Relaxed surfaces of Cs2Bi6C14Pb (P1)

Miller indices refer to the conventional cell with roughly a = 6.5 Å, b = 14.5 Å, c = 6.5 Å, alpha = 90.0°, beta = 119.8°, gamma = 90.0°. A slab's termination, or an adsorbate's site, needn't be the most stable one. Unless it was free, the lattice is the bulk crystal's, which may come from another functional.

A (110) slab (24 Bi, 56 C, 8 Cs and 4 Pb atoms), relaxed in r2SCAN+rVV10 with the first 28 atoms held:
92
Lattice="6.5344 0 0 -3.2537 15.4123 0 0 0 37.1741" pbc="T T F"
C 1.887 13.028 15.716
C 0.489 13.127 15.966
Bi 4.668 3.901 16.09
Pb 1.643 3.182 16.239
C -2.307 13.328 16.469
Cs 3.29 10.028 16.613
C 2.824 13.427 16.72
C 0.025 13.625 17.22
Bi 0.111 7.627 17.318
C -1.374 13.725 17.471
C 2.36 13.925 17.974
C 0.959 14.023 18.221
Bi 0.235 4.831 18.45
C -1.841 14.223 18.724
Bi 3.845 6.651 18.986
C 3.295 14.322 18.975
C 0.495 14.521 19.474
Cs 3.282 2.503 19.565
C -0.908 14.621 19.725
Bi -1.593 9.309 19.953
Bi 1.441 8.751 20.133
C 2.831 14.821 20.229
C 1.432 14.92 20.479
C -1.373 15.121 20.983
C -2.771 15.22 21.233
Bi 1.408 5.994 21.357
Pb 4.918 5.275 21.505
C 4.221 0.008 21.736
Cs 1.765 12.057 7.645
Bi 4.446 2.077 8.295
Bi 1.356 1.821 8.541
C -1.916 9.452 8.66
C 3.401 9.51 8.899
C 0.544 9.721 9.209
C -0.815 9.882 9.457
Bi 2.838 4.061 9.873
C 2.797 10.071 10.04
C 1.398 10.185 10.234
Bi 1.418 15.151 10.18
Bi -2.007 14.874 10.36
Cs -0.426 6.862 10.605
C -1.362 10.483 10.687
C 3.769 10.587 10.944
C 0.952 10.838 11.422
C -0.442 10.977 11.647
C 3.294 11.227 12.129
C 1.892 11.348 12.361
Pb 3.027 0.322 12.654
Bi 3.518 3.333 12.673
C -0.911 11.607 12.836
C -2.309 11.739 13.065
C 1.422 11.978 13.542
Bi 0.851 4.507 13.645
C 0.021 12.092 13.784
Cs 6.271 0.511 14.292
C 3.757 12.359 14.254
Bi 1.699 7.274 14.507
C 2.355 12.473 14.493
Bi 4.666 6.623 14.792
C -0.444 12.682 14.992
C -1.84 12.805 15.231
Cs 0.427 12.093 21.705
C 2.818 0.127 21.97
C 0.015 0.377 22.446
C 5.153 0.486 22.69
C 2.348 0.724 23.174
Bi -1.64 9.138 23.167
C 0.945 0.855 23.402
Bi 3.422 6.627 23.753
C 4.679 1.091 23.883
C 3.281 1.207 24.121
Bi 2.293 10.233 24.444
C 0.474 1.468 24.592
C 5.606 1.583 24.829
Bi 2.775 13.185 25.072
C 2.809 1.827 25.313
Bi -0.806 12.47 25.408
C 1.414 1.961 25.539
C 5.13 2.18 26.036
C 3.725 2.311 26.28
Cs 0.274 5.797 26.444
C 0.968 2.585 26.743
Bi -0.762 9.746 26.664
C -0.436 2.641 26.969
Pb 2.799 8.947 27.185
C 3.179 2.942 27.496
Bi 1.114 13.502 27.531
C 1.818 3.099 27.744
C 5.506 3.19 28.125
C 4.283 3.306 28.308
Cs 1.097 0.218 28.787
Bi 1.072 10.797 28.86

A (012) slab (30 Bi, 70 C, 10 Cs and 5 Pb atoms), relaxed in r2SCAN+rVV10 with the first 59 atoms held:
115
Lattice="6.5381 0 0 -3.3151 29.2074 0 0 0 33.227" pbc="T T F"
C 4.198 6.14 13.132
Bi 4.601 14.928 13.173
Pb 1.59 15.651 13.207
C 3.238 20.717 13.266
C -1.899 20.664 13.531
Cs 3.252 2.87 13.575
C 0.459 6.035 13.662
Bi 0.517 27.895 13.745
C 1.86 5.982 13.926
C 0.905 20.559 14.061
C 2.307 20.507 14.323
C 4.668 5.876 14.457
C -0.47 5.824 14.722
Cs 3.261 8.988 14.8
C -1.427 20.402 14.852
Bi 0.072 11.467 15.082
C -0.026 20.349 15.118
Bi 1.601 25.454 15.185
Bi -1.91 26.043 15.248
C 2.33 5.718 15.252
C 3.734 5.665 15.518
C 2.776 20.244 15.643
Bi 0.192 14.417 15.7
C 4.181 20.191 15.91
Pb 4.887 0.494 15.985
C -0.002 5.561 16.044
Bi -1.954 28.979 15.951
C 1.399 5.508 16.309
Cs 3.235 16.921 16.353
C 0.442 20.086 16.439
Bi 3.815 12.738 16.523
C 1.842 20.033 16.704
C 4.203 5.402 16.839
C 5.605 5.35 17.1
C -1.888 19.927 17.235
C -0.487 19.875 17.5
C 1.871 5.245 17.63
Cs 3.244 23.039 17.577
C 3.272 5.193 17.895
Bi 0.054 25.518 17.859
Bi 4.899 10.298 17.962
Bi 1.388 10.887 18.025
C 2.312 19.769 18.029
C 3.717 19.716 18.296
C -0.465 5.087 18.421
Bi 0.174 28.468 18.478
C 0.94 5.034 18.687
Bi 1.343 13.823 18.728
Pb 4.87 14.545 18.763
C -0.02 19.612 18.821
Cs -0.006 1.765 19.131
C 1.381 19.559 19.087
C 3.739 4.93 19.217
Bi -2.741 26.79 19.301
C 5.14 4.877 19.482
C 4.185 19.453 19.616
C -0.951 19.402 19.878
C 1.41 4.771 20.013
C 2.81 4.719 20.278
Bi -2.537 29.012 8.225
Cs -0.949 10.27 8.958
C 1.461 7.774 9.302
C 2.678 7.632 9.513
Bi -1.629 26.481 9.521
Bi 1.362 27.154 9.598
C 5.546 7.467 9.859
Bi 4.906 0.916 10.073
C 0.368 7.348 10.117
Cs -0.73 22.73 10.183
Pb 1.646 1.8 10.276
C 3.287 7.087 10.65
C 4.685 6.982 10.857
Bi 0.463 13.793 11.146
C 0.911 6.796 11.362
C 2.316 6.687 11.612
C 1.418 21.085 11.822
C 2.64 21.004 12.042
C 5.136 6.473 12.112
Bi 3.232 26.668 12.1
Bi 1.472 11.232 12.273
C -0.008 6.405 12.367
Bi 4.45 12.003 12.523
C -1.019 20.919 12.471
Bi 0.129 0.457 12.66
C 0.34 20.856 12.738
C 2.793 6.233 12.883
C 1.821 19.204 20.395
Cs 0.143 7.928 20.64
Bi 3.4 10.435 20.585
C 3.217 19.156 20.62
C 5.609 4.526 20.783
Bi -1.581 24.322 20.847
C 0.475 4.45 21.037
Bi 3.371 13.329 21.134
Bi 1.56 24.971 21.078
C -0.404 19 21.18
C 0.956 18.853 21.446
C 3.276 4.258 21.547
Pb -1.644 28.652 21.618
Bi 1.663 27.989 21.669
C 4.669 4.145 21.787
C 3.831 18.793 21.822
C -1.491 18.704 22.057
C 0.95 3.929 22.285
Cs 0.45 16.009 22.341
C 2.357 3.809 22.528
C 5.119 3.559 23.008
C -0.021 3.462 23.214
Bi 3.497 24.471 23.444
C 2.899 3.172 23.732
C 4.256 3.019 23.976
Bi -2.944 27.375 24.047
C 0.592 2.868 24.321
C 1.805 2.714 24.541
Cs 3.827 0.41 25.401

A (111) slab (24 Bi, 56 C, 8 Cs and 4 Pb atoms), relaxed in r2SCAN+rVV10 with the first 34 atoms held:
92
Lattice="11.3159 0 0 -5.6666 14.6975 0 0 0 29.1357" pbc="T T F"
C -0.271 5.207 12.293
C 3.501 5.209 12.288
C 2.155 5.103 12.748
C 5.928 5.104 12.742
Pb 5.642 14.637 12.976
C 4.578 4.999 13.199
C 8.353 4.999 13.201
Cs 5.652 1.751 13.4
Bi -3.024 10.659 13.622
Bi 2.999 10.65 13.637
Bi -0.004 12.227 13.6
C -0.54 4.894 13.658
C 7.008 4.894 13.657
C 1.886 4.79 14.112
C 9.431 4.789 14.113
Bi -3.121 13.582 14.376
Bi 3.087 13.568 14.398
C 0.54 4.685 14.567
C 4.308 4.684 14.569
Cs 5.656 7.829 14.81
C 2.963 4.58 15.024
C 6.738 4.578 15.026
Bi -0.011 9.68 15.248
C 5.389 4.473 15.483
C 9.161 4.475 15.478
C 0.272 4.37 15.932
C 7.815 4.369 15.937
Pb -0.014 13.903 16.166
C -1.078 4.265 16.389
C 2.698 4.265 16.391
Cs -0.004 1.017 16.59
C 1.352 4.16 16.846
C 5.12 4.16 16.847
Bi 5.656 11.493 16.789
Cs -2.703 8.29 7.053
C 4.275 6.289 8.414
C 6.792 6.471 8.729
Bi -0.012 11.437 8.739
C 3.099 6.09 8.76
C 5.485 6.161 9.137
C -2.133 6.283 9.189
C 0.278 5.868 9.52
Pb -0.322 14.346 9.476
C 7.841 6.131 9.639
Cs -0.188 2.64 9.691
C 2.669 5.732 10.039
C -1.065 5.829 10.019
C 1.308 5.607 10.46
C 5.139 5.714 10.486
Bi 2.615 11.371 10.484
Bi -2.483 11.7 10.533
Bi 5.485 12.93 10.467
C 3.784 5.547 10.928
C 7.553 5.627 10.962
Bi 2.249 14.242 11.277
C -1.345 5.44 11.39
C 6.209 5.474 11.395
Cs -0.001 8.554 11.423
Bi -2.795 14.637 11.454
C 1.074 5.299 11.842
C 8.624 5.344 11.849
Bi 5.751 10.321 11.904
Bi -2.697 9.644 17.013
Bi 2.483 10.068 16.974
C 3.778 4.044 17.291
C 7.537 4.001 17.282
C -1.363 3.89 17.741
C 6.192 3.868 17.727
Bi 2.631 12.994 17.718
Bi -1.954 12.375 17.941
C 8.607 3.715 18.175
C 1.071 3.804 18.204
Bi 5.285 8.916 18.535
C -0.288 3.637 18.646
C 3.541 3.659 18.644
C 5.91 3.358 19.051
C 2.19 3.576 19.077
Pb -4.638 13.193 19.249
C 8.321 3.187 19.494
C 4.57 3.252 19.523
C 6.978 2.902 19.873
C -0.639 3.195 20.007
Bi 7.84 8.742 20.034
Bi 2.692 9.502 20.058
Cs -0.118 6.494 20.217
Bi -0.563 10.953 20.217
C 9.371 2.92 20.408
C 1.768 3.222 20.371
C 0.583 3.069 20.723
Bi 2.126 12.366 20.716
Bi -3.445 11.337 21.411
Cs 5.231 1.1 21.578
